Relaxed surfaces of NbGe2F7O (P21)

Miller indices refer to the conventional cell with roughly a = 4.9 Å, b = 5.2 Å, c = 12.4 Å, beta = 89.0°. A slab's termination, or an adsorbate's site, needn't be the most stable one. Unless it was free, the lattice is the bulk crystal's, which may come from another functional.

A (10-1) slab (42 F, 12 Ge, 6 Nb and 6 O atoms), relaxed in r2SCAN+rVV10 with the first 22 atoms held:
66
Lattice="5.1769 0 0 0 13.4976 0 0 0 26.7158" pbc="T T F"
F 3.35 6.355 11.953
F 1.633 13.301 11.971
Ge 1.761 2.491 12.112
F 4.835 4.139 12.141
Ge 3.429 9.29 12.124
F 0.198 11.054 12.124
O 2.831 10.886 12.942
F 3.382 1.736 13.001
F 2.253 4.106 12.979
F 1.786 8.446 13.002
Nb 1.425 11.938 13.308
Nb 4.014 5.328 13.408
F 0.793 2.032 13.715
F 4.374 8.819 13.714
F 4.842 13.159 13.737
O 0.242 6.379 13.774
Ge 4.35 1.276 14.604
F 2.786 6.211 14.592
Ge 0.841 7.975 14.592
F 2.247 13.126 14.575
F 4.222 3.964 14.745
F 0.762 10.911 14.763
F 3.217 4.361 7.359
F 1.586 11.402 7.416
Ge 1.709 0.595 7.599
F 4.742 2.163 7.569
Ge 3.471 7.424 7.595
F 0.219 9.083 7.562
F 1.795 6.566 8.415
O 2.834 9.012 8.365
F 3.334 13.307 8.439
F 2.184 2.17 8.504
Nb 1.403 10.035 8.732
Nb 3.981 3.417 8.799
O 0.212 4.488 9.112
F 0.746 0.094 9.155
F 4.364 6.945 9.179
F 4.805 11.225 9.192
F 2.772 4.332 10.002
Ge 0.875 6.016 9.997
F 2.23 11.232 10.005
Ge 4.279 12.824 10.052
F 4.207 2.098 10.179
F 0.777 9.014 10.208
F 1.619 1.67 16.537
F 3.365 8.251 16.507
Ge 1.691 4.441 16.664
F 4.818 6.034 16.711
Ge 3.464 11.25 16.718
F 0.183 12.933 16.714
F 2.216 6.04 17.523
F 1.775 10.32 17.537
F 3.334 3.673 17.561
O 2.8 12.777 17.604
Nb 1.393 0.35 17.917
Nb 3.992 7.23 17.984
F 4.773 1.597 18.212
F 0.745 3.959 18.277
F 4.384 10.699 18.301
O 0.246 8.253 18.351
F 2.154 1.605 19.147
Ge 4.298 3.173 19.116
Ge 0.883 9.841 19.121
F 2.808 8.183 19.153
F 4.174 5.864 19.3
F 0.629 12.905 19.357

A (100) slab (42 F, 12 Ge, 6 Nb and 6 O atoms), relaxed in r2SCAN+rVV10:
66
Lattice="5.1769 0 0 0 12.478 0 0 0 31.404" pbc="T T F"
Ge 3.813 7.868 7.243
F 0.124 9.051 7.942
F 4.446 6.523 8.163
O 2.766 8.568 8.677
F 1.563 11.123 8.715
Nb 1.396 9.386 9.481
Ge 1.734 1.131 9.882
F 4.819 10.367 10.326
F 3.342 0.066 10.391
F 4.762 2.561 10.431
F 0.629 7.919 10.354
F 0.775 0.079 11.15
F 3.255 4.706 11.084
F 2.248 9.979 11.071
F 2.199 2.254 11.295
Ge 4.324 11.552 11.729
Nb 4.014 3.281 12.044
Ge 3.437 7.401 12.329
O 0.253 4.13 12.743
F 4.225 1.519 12.809
F 1.787 6.335 12.851
F 0.222 9.077 12.956
F 2.816 3.652 13.508
F 4.374 6.396 13.646
F 1.652 11.214 13.635
O 2.852 8.618 13.663
Ge 0.846 5.273 14.124
Nb 1.445 9.456 14.39
Ge 1.782 1.196 14.769
F 4.861 10.444 15.231
F 3.402 0.163 15.312
F 4.854 2.713 15.402
F 0.774 7.969 15.359
F 3.362 4.848 16.045
F 2.266 10.104 16.002
F 0.814 0.175 16.092
F 2.273 2.373 16.173
Ge 4.371 11.621 16.635
Nb 4.034 3.361 17.014
Ge 3.435 7.544 17.28
O 0.264 4.199 17.741
F 4.241 1.602 17.769
F 1.786 6.42 17.758
F 0.227 9.164 17.896
F 2.81 3.739 18.448
F 4.375 6.482 18.553
F 1.636 11.298 18.595
O 2.841 8.686 18.661
Ge 0.848 5.415 19.075
Nb 1.425 9.536 19.36
Ge 1.736 1.264 19.675
F 4.787 10.563 20.109
F 3.364 0.26 20.254
F 4.836 2.837 20.333
F 0.666 8.111 20.32
F 0.753 0.273 21.013
F 3.218 4.897 21.05
F 2.174 10.256 20.973
F 2.23 2.45 21.078
Ge 4.322 11.685 21.522
Nb 3.984 3.43 21.923
F 4.152 1.693 22.689
O 0.177 4.248 22.727
F 1.857 6.293 23.241
F 2.712 3.765 23.462
Ge 1.225 4.949 24.161

A (10-2) slab (42 F, 12 Ge, 6 Nb and 6 O atoms), relaxed in r2SCAN+rVV10:
66
Lattice="5.1769 0 0 0 16.0441 0 0 0 27.6945" pbc="T T F"
F 3.063 3.676 7.352
F 1.993 6.282 7.968
F 4.769 1.759 8.189
Ge 1.719 0.243 8.696
Nb 3.968 3.316 8.932
O 0.14 4.477 8.888
F 2.186 1.988 9.149
F 1.581 13.663 9.308
Ge 1.204 5.982 9.499
F 3.348 15.759 9.732
F 2.668 4.542 9.886
F 0.221 11.484 10.108
F 0.743 0.205 10.333
Ge 3.493 9.913 10.552
F 4.198 2.532 10.675
O 2.842 11.639 10.887
Nb 1.413 12.728 10.957
F 4.816 14.004 11.084
F 3.373 6.974 11.185
Ge 4.291 15.788 11.409
F 1.812 9.289 11.585
F 2.242 14.227 11.845
F 4.857 4.894 12.03
F 4.388 9.858 12.212
Ge 1.802 3.296 12.478
F 0.783 12.152 12.657
F 2.286 5.105 12.809
Nb 4.042 6.404 12.871
O 0.269 7.519 12.926
F 1.644 0.703 13.135
Ge 0.905 9.263 13.266
F 3.419 2.85 13.544
F 2.803 7.594 13.746
F 0.214 14.658 13.948
F 0.831 3.358 14.15
Ge 3.493 12.989 14.429
F 4.232 5.505 14.56
O 2.857 14.733 14.768
Nb 1.453 15.848 14.824
F 4.874 1.103 14.885
F 3.371 10.1 15.037
Ge 4.391 2.912 15.217
F 1.8 12.394 15.482
F 2.268 1.314 15.664
F 4.83 8.025 15.85
F 4.401 12.963 16.109
Ge 1.702 6.464 16.286
F 0.785 15.278 16.509
F 2.227 8.248 16.611
Nb 4.001 9.524 16.738
O 0.253 10.613 16.807
F 1.61 3.675 17.02
Ge 0.905 12.339 17.143
F 3.331 6.002 17.361
F 2.809 10.768 17.587
F 0.08 1.666 17.809
F 0.759 6.493 17.962
Ge 3.793 0.226 18.195
F 4.169 8.589 18.386
F 4.774 4.22 18.546
O 2.728 1.731 18.807
Nb 1.379 2.892 18.762
Ge 4.307 5.965 18.999
F 2.181 4.449 19.506
F 4.582 15.97 19.726
F 0.474 2.532 20.342
